Relaxed structures: amorphous Ge30Te46Se24

A learned potential made each cell by melting and quenching, and DFT then relaxed it at 0 K.

A cell of the glass, with its volume free (30 Ge, 24 Se and 46 Te atoms), relaxed in r2SCAN+rVV10:
100
Lattice="14.8144 0 0 0 14.8144 0 0 0 14.8144" pbc="T T T"
Ge 7.499 8.523 0.119
Se 9.811 9.792 0.224
Ge 5.655 10.627 0.566
Te 14.573 0.09 0.662
Te 3.588 8.896 0.818
Te 11.972 1.137 0.983
Ge 9.648 5.866 1.005
Se 8.401 13.312 0.958
Se 11.917 6.569 1.054
Te 9.128 3.334 1.303
Te 5.063 6.581 1.416
Te 2.387 2.825 1.48
Ge 12.287 13.281 1.966
Te 13.292 10.478 2.137
Se 8.7 7.183 2.741
Te 5.577 1.882 2.788
Ge 10.92 8.41 2.769
Te 5.412 12.251 2.837
Ge 9.897 13.128 2.934
Te 7.09 4.133 3.031
Se 0.481 7.156 3.049
Se 1.855 12.881 3.046
Ge 0.511 0.559 3.302
Te 13.777 3.382 3.483
Ge 14.648 11.959 3.835
Ge 3.263 10.862 3.935
Ge 13.871 8.752 4.122
Te 9.458 10.869 4.207
Se 13.295 13.934 4.275
Ge 0.617 5.201 4.482
Se 9.169 0.029 4.56
Te 3.06 4.269 4.57
Se 6.021 9.001 4.68
Ge 6.914 11.189 4.68
Se 11.941 7.778 5.014
Te 5.962 0.307 5.119
Te 10.231 5.044 5.212
Se 2.853 7.832 5.48
Se 0.057 10.384 5.605
Ge 12.498 3.871 5.788
Te 3.291 0.332 5.893
Se 6.177 5.827 6.375
Se 3.446 11.603 6.351
Ge 3.779 5.906 6.469
Ge 8.989 13.635 6.685
Te 8.79 3.425 6.829
Te 14.391 5.356 6.859
Ge 6.487 8.14 6.853
Te 6.615 12.501 6.916
Se 8.694 8.935 7.224
Ge 3.209 9.423 7.213
Te 10.962 12.013 7.243
Te 12.026 1.835 7.364
Te 0.025 1.77 7.68
Te 0.313 13.788 8.011
Se 8.694 0.499 8.396
Se 1.173 9.163 8.442
Te 3.679 1.288 8.455
Se 5.063 8.889 8.61
Te 2.998 5.297 8.875
Te 11.197 6.269 9.002
Ge 8.992 4.865 9.085
Ge 9.274 8.005 9.35
Te 11.909 13.406 9.463
Ge 2.31 14.185 9.654
Ge 1.829 7.397 9.902
Se 7.472 6.61 9.964
Te 3.527 11.929 10.189
Se 7.68 12.368 10.233
Ge 9.466 13.951 10.216
Se 14.558 6.31 10.397
Te 6.239 3.546 10.741
Te 12.039 3.332 10.803
Se 8.896 3.325 10.888
Te 10.463 9.675 10.993
Te 14.196 10.397 11.18
Te 5.669 0.955 11.348
Te 13.312 1.05 11.75
Ge 1.915 10.665 11.858
Ge 8.393 11.003 12.004
Te 2.968 8.27 12.067
Te 1.871 0.028 12.153
Te 1.921 2.832 12.314
Te 6.492 9.37 12.392
Te 9.059 0.316 12.535
Ge 14.293 6.505 12.736
Te 12.216 4.885 13.14
Ge 11.51 0.029 13.374
Ge 10.89 7.947 13.466
Te 13.814 9.027 13.517
Se 8.675 6.484 13.721
Se 11.839 12.485 13.702
Te 5.489 5.17 13.884
Te 5.713 1.152 14.12
Ge 9.489 11.988 14.072
Ge 3.899 3.07 14.192
Te 1.391 5.733 14.274
Te 1.649 11.578 14.312
Te 4.144 12.688 14.421
Ge 0.281 3.269 14.565

A cell of the glass, with its volume free (30 Ge, 24 Se and 46 Te atoms), relaxed in r2SCAN+rVV10:
100
Lattice="14.9012 0 0 0 14.9012 0 0 0 14.9012" pbc="T T T"
Te 5.607 6.704 0.149
Te 0.697 12.553 0.153
Ge 3.154 13.367 0.21
Se 7.799 14.776 0.248
Te 1.029 7.591 0.386
Ge 3.542 8.335 0.589
Te 6.439 10.51 1.207
Se 5.46 1.668 1.343
Ge 11.255 11.222 1.341
Ge 11.674 6.533 1.378
Te 9.195 7.327 1.406
Se 13.323 10.118 1.476
Te 3.569 3.366 1.609
Te 11.83 3.935 1.62
Te 11.58 13.848 1.81
Se 0.689 5.587 1.92
Ge 7.333 3.003 1.982
Te 0.205 0.91 2.719
Te 4.264 9.648 2.712
Te 3.851 14.017 2.663
Se 6.44 4.863 3.176
Se 8.945 1.881 3.324
Ge 8.599 5.807 3.445
Se 10.269 10.576 3.463
Ge 10.163 3.909 3.654
Se 12.356 7.229 3.651
Te 7.544 13.389 3.832
Ge 14.721 6.679 3.863
Te 2.027 12.35 3.866
Ge 10.129 13.017 3.877
Ge 12.882 9.842 3.958
Te 13.4 2.656 4.281
Te 1.056 8.878 4.484
Ge 2.752 2.587 4.633
Ge 0.53 14.288 4.736
Se 8.77 7.382 5.196
Te 4.902 1.198 5.573
Te 13.541 12.737 5.681
Se 3.689 4.762 5.756
Se 4.63 11.475 5.785
Se 14.852 5.476 5.896
Te 11.214 3.985 5.966
Te 11.131 14.146 6.011
Te 6.638 9.985 6.178
Te 7.869 14.047 6.461
Te 1.485 0.943 6.735
Te 8.004 3.607 6.68
Ge 0.607 7.622 6.832
Ge 5.326 3.4 6.947
Te 13.737 1.777 6.955
Te 10.508 10.305 7.125
Ge 8.544 6.091 7.21
Ge 8.265 11.584 7.364
Se 13.612 8.898 7.564
Se 1.406 11.467 7.553
Ge 2.269 4.594 7.887
Ge 3.716 11.7 7.988
Se 6.66 6.997 8.386
Se 10.536 6.386 8.464
Te 2.396 7.27 8.644
Te 4.669 13.938 8.964
Se 4.295 3.632 9.09
Ge 9.959 8.611 9.154
Te 13.093 12.933 9.381
Se 4.573 10.157 9.599
Te 7.169 1.219 9.716
Ge 0.452 11.725 9.739
Se 8.211 11.885 9.726
Te 9.585 2.543 9.885
Ge 13.671 8.459 9.911
Ge 7.623 8.546 10.178
Ge 6.643 5.154 10.312
Ge 5.878 12.045 10.265
Te 1.129 2.416 10.736
Te 13.275 2.18 10.845
Te 14.552 6.142 10.78
Se 11.599 9.178 10.818
Se 0.404 9.758 11.034
Se 1.897 13.066 11.057
Te 4.448 6.449 11.324
Te 6.183 2.453 11.971
Te 8.398 6.653 12.012
Te 10.136 0.805 12.09
Te 12.797 12.838 12.118
Te 12.354 5.496 12.319
Ge 6.153 8.152 12.668
Te 6.476 12.55 12.722
Ge 0.292 13.667 12.735
Ge 1.294 1.039 12.973
Te 3.764 0.286 13.338
Se 3.413 9.726 13.518
Ge 8.112 1.704 13.62
Te 12.863 1.925 13.65
Te 3.959 4.757 13.991
Te 12.505 7.67 14.058
Te 9.565 11.138 14.292
Ge 4.726 11.531 14.398
Ge 9.942 13.846 14.395
Te 0.395 2.824 14.624
Se 8.315 3.78 14.824

A cell of the glass, with its volume free (30 Ge, 24 Se and 46 Te atoms), relaxed in r2SCAN+rVV10:
100
Lattice="14.8909 0 0 0 14.8909 0 0 0 14.8909" pbc="T T T"
Ge 8.042 4.739 0.043
Se 0.472 5.832 0.05
Te 6.106 2.947 0.061
Ge 13.41 13.91 0.053
Se 1.22 9.689 0.17
Te 12.425 11.472 0.373
Ge 13.331 2.702 0.822
Ge 1.935 0.406 0.883
Ge 5.103 13.827 0.969
Ge 1.865 3.945 1.169
Se 0.559 13.381 1.157
Se 12.111 0.694 1.252
Te 7.667 9.251 1.519
Te 3.884 11.546 1.509
Te 8.997 12.856 1.472
Ge 14.492 6.118 2.206
Te 8.966 5.31 2.441
Se 12.624 7.61 2.387
Se 4.867 6.394 2.577
Se 2.729 1.428 2.772
Ge 7.129 7.07 2.882
Te 5.479 0.287 3.189
Te 13.861 3.734 3.154
Se 1.477 6.947 3.43
Ge 7.99 14.219 3.499
Te 13.675 9.606 3.591
Te 5.818 11.4 3.75
Te 11.814 13.284 3.748
Se 9.364 1.24 4.083
Te 10.579 10.933 4.442
Te 4.4 4.638 4.499
Se 2.232 12.119 4.673
Se 0.194 0.381 4.863
Ge 4.632 9.196 5.1
Te 0.286 8.074 5.412
Te 7.23 8.146 5.367
Te 8.24 12.326 5.426
Ge 4.396 12.931 5.575
Se 6.589 4.254 5.695
Ge 13.263 14.03 5.857
Ge 8.95 1.017 6.392
Se 13.795 11.717 6.467
Te 14.743 5.185 6.65
Te 10.936 6.815 6.596
Te 6.597 0.016 6.839
Te 3.555 2.042 6.828
Ge 1.202 12.081 6.779
Ge 1.115 1.204 6.922
Se 9.748 3.224 6.988
Ge 6.295 6.244 7.008
Te 3.771 6.744 7.42
Te 4.846 10.686 7.371
Te 10.152 13.943 7.739
Te 12.49 0.623 7.944
Te 2.213 10.098 8.136
Ge 13.004 6.416 8.192
Te 14.684 2.887 8.427
Te 8.614 10.256 8.384
Ge 9.437 7.806 8.492
Te 13.684 8.94 8.511
Te 1.23 14.036 8.555
Se 7.562 6.363 9.016
Ge 4.319 1.353 9.338
Ge 7.926 14.861 9.373
Te 9.628 3.72 9.482
Te 4.191 13.588 9.464
Te 6.73 2.358 9.767
Ge 4.085 7.178 10.074
Te 12.732 5.262 10.45
Se 10.539 7.848 10.594
Se 11.568 11.707 10.615
Te 11.495 2.074 10.713
Se 5.124 5.067 10.694
Ge 9.8 10.138 10.743
Te 6.702 13.004 10.67
Ge 14.821 8.87 10.863
Se 5.63 8.807 10.966
Se 2.842 1.762 11.18
Te 0.94 5.103 11.376
Ge 1.935 7.486 11.368
Te 0.312 11.371 11.546
Te 9.537 0.253 11.58
Ge 3.274 4.036 11.768
Te 3.93 10.542 11.831
Se 13.244 14.278 12.629
Ge 11.023 12.939 12.683
Te 13.178 8.102 12.756
Te 8.417 10.352 12.931
Ge 2.685 8.768 13.412
Se 7.536 6.544 13.528
Ge 14.228 10.292 13.728
Te 9.799 3.186 13.781
Te 12.162 4.518 14.188
Se 3.736 14.883 14.244
Te 0.648 2.184 14.294
Te 3.969 4.555 14.298
Ge 9.272 8.119 14.355
Te 7.304 13.917 14.483
Ge 5.619 10.208 14.59
Se 4.48 8.042 14.75

A cell of the glass, with its volume free (30 Ge, 24 Se and 46 Te atoms), relaxed in r2SCAN+rVV10:
100
Lattice="14.8906 0 0 0 14.8906 0 0 0 14.8906" pbc="T T T"
Te 10.194 0.948 0.099
Te 6.354 2.995 0.254
Te 9.924 5.244 0.551
Ge 9.842 13.204 0.63
Se 4.893 14.757 0.825
Ge 3.882 4.166 0.861
Se 6.661 7.637 0.911
Se 14.197 9.545 0.972
Se 6.056 11.287 1.059
Te 2.208 0.442 1.282
Te 14.226 1.229 1.273
Se 2.802 8.799 1.371
Ge 5.091 9.213 1.762
Te 10.113 9.589 1.931
Te 12.756 6.039 2.249
Se 11.939 13.096 2.201
Se 7.952 14.155 2.193
Ge 12.583 8.579 2.408
Ge 8.804 3.813 2.593
Ge 11.734 0.641 3.058
Te 1.878 11.964 3.318
Te 5.272 4.957 3.464
Ge 7.269 11.973 3.469
Te 7.819 6.201 3.745
Ge 11.112 11.369 3.657
Te 2.477 2.823 3.991
Te 14.634 3.166 4.036
Ge 9.445 14.686 4.041
Te 11.01 3.816 4.28
Te 5.541 9.348 4.334
Te 13 9.898 4.647
Te 5.554 13.676 4.646
Te 3.544 6.739 4.758
Ge 3.333 10.666 5.077
Te 9.517 12.377 5.439
Te 0.228 12.621 5.405
Se 8.272 1.049 5.737
Te 12.304 0.066 5.903
Se 1.771 9.073 5.989
Te 13.794 6.831 6.144
Ge 14.508 1.55 6.153
Ge 10.425 1.999 6.2
Te 2.487 4.585 6.236
Te 9.101 5.975 6.231
Te 1.618 14.788 6.452
Te 4.374 12.402 6.812
Ge 12.62 4.536 6.868
Te 8.254 8.444 7.162
Te 5.218 4.254 7.474
Te 10.7 9.769 7.635
Te 4.465 1.618 7.759
Ge 12.345 7.776 8.095
Ge 2.649 8.719 8.22
Te 14.688 3.222 8.303
Te 5.231 8.358 8.394
Se 12.954 11.844 8.493
Se 7.611 3.832 8.657
Se 1.6 6.62 8.654
Te 10.396 2.224 8.835
Te 11.154 5.62 8.885
Ge 5.321 10.892 9.198
Te 7.884 11.68 9.34
Te 2.06 10.88 9.59
Ge 12.876 1.912 9.744
Se 14.297 0.003 9.891
Ge 3.002 2.221 9.897
Ge 14.371 10.464 9.888
Se 13.569 8.263 10.09
Se 7.174 0.311 10.331
Ge 12.842 13.151 10.548
Ge 7.057 2.673 10.62
Te 3.02 14.496 10.698
Te 9.513 9.919 10.779
Te 2.83 6.105 10.863
Se 4.889 3.32 11.444
Se 10.827 13.989 11.489
Ge 5.349 14.659 11.742
Te 0.653 4.747 11.884
Se 13.923 11.585 11.972
Te 12.592 2.916 12.149
Se 8.889 3.136 12.1
Se 7.09 6.287 12.313
Se 0.875 8.718 12.637
Se 6.224 12.719 12.746
Se 4.709 9.227 12.779
Ge 11.947 0.536 13.097
Ge 4.873 1.659 13.347
Te 11.487 8.135 13.311
Te 8.457 10.099 13.341
Ge 8 4.59 13.748
Ge 5.489 7.203 13.781
Te 2.336 2.259 14.035
Se 3.558 5.888 14.014
Ge 2.674 9.572 13.976
Te 2.238 12.12 13.989
Ge 13.972 7.973 14.071
Te 13.999 14.232 14.101
Ge 10.937 10.62 14.244
Te 14.575 5.474 14.586
Ge 4.69 12.716 14.572

A cell of the glass, with its volume free (30 Ge, 24 Se and 46 Te atoms), relaxed in r2SCAN+rVV10:
100
Lattice="14.805 0 0 0 14.805 0 0 0 14.805" pbc="T T T"
Ge 13.966 10.334 0
Te 5.402 4.036 0.099
Ge 2.248 10.92 0.223
Se 8.639 14.191 0.392
Te 10.01 3.186 0.454
Ge 8.629 7.657 0.504
Se 0.232 12.256 1.011
Ge 11.834 1.437 1.184
Se 4.53 7.512 1.165
Te 0.898 8.734 1.312
Se 4.899 14.715 1.646
Te 8.29 9.92 1.659
Se 7.925 5.744 1.806
Te 10.749 13.932 1.822
Te 1.562 4.793 1.999
Ge 4.065 5.359 2.053
Te 12.787 6.629 2.182
Te 4.156 11.187 2.255
Ge 7.216 14.577 2.274
Se 12.55 2.816 3.026
Te 12.175 10.577 3.018
Ge 4.244 8.778 3.156
Se 7.831 1.699 3.515
Ge 10.022 9.217 3.552
Se 7.11 12.686 3.663
Ge 1.039 9.815 3.782
Ge 6.942 6.319 3.939
Se 5.136 4.73 4.059
Te 10.588 6.697 4.087
Te 2.083 12.184 4.433
Se 1.166 1.784 4.55
Ge 1.073 4.214 4.495
Se 6.165 8.487 4.501
Se 2.497 8.102 4.614
Te 12.954 13.765 4.585
Ge 13.61 1.439 4.686
Ge 9.362 12.837 4.767
Se 13.811 5.219 4.98
Te 13.629 9.296 5.078
Te 4.566 14.543 5.493
Ge 6.993 0.993 5.673
Te 8.905 10.226 5.677
Se 8.384 6.13 5.76
Te 10.438 3.346 6.075
Se 2.313 5.031 6.343
Te 3.603 2.248 6.445
Te 0.303 13.03 6.413
Ge 12.536 1.993 6.833
Te 6.254 3.127 6.998
Te 8.554 14.284 7.03
Te 11.487 10.603 7.135
Ge 0.014 5.743 7.283
Te 5.738 10.865 7.289
Te 5.049 7.094 7.733
Se 0.587 8.259 7.701
Ge 4.781 13.174 7.829
Te 12.148 14.504 8.034
Te 11.588 7.029 8.149
Ge 3.456 9.9 8.306
Te 9.509 3.408 8.653
Te 13.793 3.204 8.846
Te 2.451 12.591 8.797
Te 7.448 7.496 9.045
Te 9.453 11.104 9.032
Ge 13.6 8.336 9.282
Ge 11.607 4.737 9.423
Te 13.465 11.019 9.377
Te 6.285 14.467 9.513
Se 1.913 5.355 9.772
Ge 3.961 6.573 10.04
Te 2.431 1.304 10.427
Te 12.586 0.989 10.492
Ge 11.265 11.438 10.866
Te 3.989 9.008 11.111
Se 5.335 4.978 11.162
Ge 6.663 8.72 11.274
Ge 4.428 14.692 11.367
Te 7.382 11.219 11.46
Se 13.831 7.453 11.611
Ge 0.762 5.836 11.8
Te 11.299 5.072 11.976
Te 0.291 13.25 12.018
Te 10.928 13.768 11.96
Se 11.098 9.537 12.247
Te 0.317 10.485 12.33
Ge 2.055 2.621 12.593
Te 9.811 2.748 12.572
Te 14.449 3.645 12.648
Se 5.841 1.312 12.723
Te 3.55 12.628 12.82
Ge 3.724 4.496 12.874
Te 7.271 6.945 13.187
Se 2.437 6.453 13.428
Te 6.081 11.974 13.76
Ge 13.158 13.342 13.969
Se 13.599 0.928 14.505
Se 2.239 1.282 14.55
Ge 11.382 10.26 14.636
Ge 4.577 1.472 14.714
Te 11.33 7.478 14.784

A cell of the glass, with its volume free (30 Ge, 24 Se and 46 Te atoms), relaxed in r2SCAN+rVV10:
100
Lattice="14.7008 0 0 0 14.7008 0 0 0 14.7008" pbc="T T T"
Se 9.324 10.752 0.142
Te 9.603 4.253 0.345
Te 13.447 11.184 0.458
Ge 7.587 14.288 0.494
Se 6.571 1.742 0.635
Te 14.605 14.669 0.597
Te 13.118 3.538 0.74
Se 8.022 7.772 0.668
Ge 7.296 5.529 0.823
Te 2.731 3.389 1.155
Se 3.953 14.589 1.752
Te 2.279 10.842 1.855
Ge 1.89 13.438 2.082
Te 0.573 6.526 2.154
Te 12.196 8.524 2.247
Te 3.265 7.485 2.251
Te 5.961 9.484 2.315
Ge 10.281 10.41 2.325
Se 7.577 13.129 2.557
Te 13.435 1.342 2.768
Te 9.903 1.778 2.814
Ge 7.284 2.319 2.879
Te 10.846 6.14 2.914
Te 11.631 12.63 2.976
Te 6.414 4.778 3.125
Ge 1.221 3.271 3.48
Ge 9.513 14.038 3.651
Te 4.211 11.076 3.859
Te 8.458 9.88 4.129
Se 1.149 13.828 4.282
Se 14.582 10.244 4.549
Se 5.967 1.268 4.581
Te 2.509 1.292 4.779
Te 3.133 4.535 5.16
Ge 12.711 8.963 5.421
Te 10.158 6.763 5.527
Te 12.339 2.703 5.689
Te 14.313 6.322 5.833
Te 10.762 10.83 5.881
Te 6.15 7.816 5.98
Te 8.825 3.575 6.062
Te 9.137 13.855 6.227
Ge 7.576 1.277 6.358
Ge 12.042 5.213 6.513
Te 3.615 8.767 6.645
Ge 0.849 10.421 6.752
Ge 1.165 4.479 6.856
Se 3.175 12.811 7.131
Se 6.803 11.34 7.208
Te 14.45 2.324 7.404
Te 5.521 4.885 7.585
Te 14.257 12.736 7.654
Ge 4.608 11.171 7.935
Te 9.847 9.046 8.027
Te 13.694 8.793 8.19
Ge 7.122 9.073 8.316
Ge 9.37 4.09 8.548
Te 6.374 0.751 8.604
Te 4.345 2.7 8.817
Se 11.531 5.139 8.844
Te 11.16 0.119 8.978
Ge 2.921 7.398 8.997
Te 1.725 5.065 9.329
Ge 1.825 12.72 9.283
Te 7.414 5.509 9.509
Se 1.94 0.522 9.557
Te 13.055 11.14 9.608
Ge 9.812 2.163 10.037
Se 1.64 9.062 10.238
Se 4.671 11.456 10.318
Te 9.01 12.335 10.311
Se 4.85 7.431 10.413
Ge 9.639 8.366 10.713
Ge 3.815 9.412 11.239
Te 12.669 14.252 11.227
Se 7.933 1.686 11.477
Te 7.827 10.139 11.605
Se 11.305 3.006 11.734
Ge 2.274 0.729 11.851
Te 11.921 8.959 12.001
Se 9.246 6.288 12.112
Ge 10.631 12.981 12.236
Se 0.616 2.387 12.285
Se 4.355 1.51 12.692
Ge 7.183 7.607 12.994
Ge 9.522 2.319 13.145
Te 13.204 5.552 13.122
Se 2.175 6.364 13.065
Se 2.252 13.325 13.072
Ge 11.313 11.004 13.562
Se 5.613 5.534 13.725
Te 0.46 9.629 13.652
Te 4.667 9.63 13.747
Se 6.252 13.029 13.686
Ge 10.897 6.949 13.946
Ge 4.214 14.287 14.105
Ge 0.277 7.081 14.342
Ge 3.892 7.215 14.425
Te 10.141 14.644 14.388
Ge 0.715 2.48 14.648
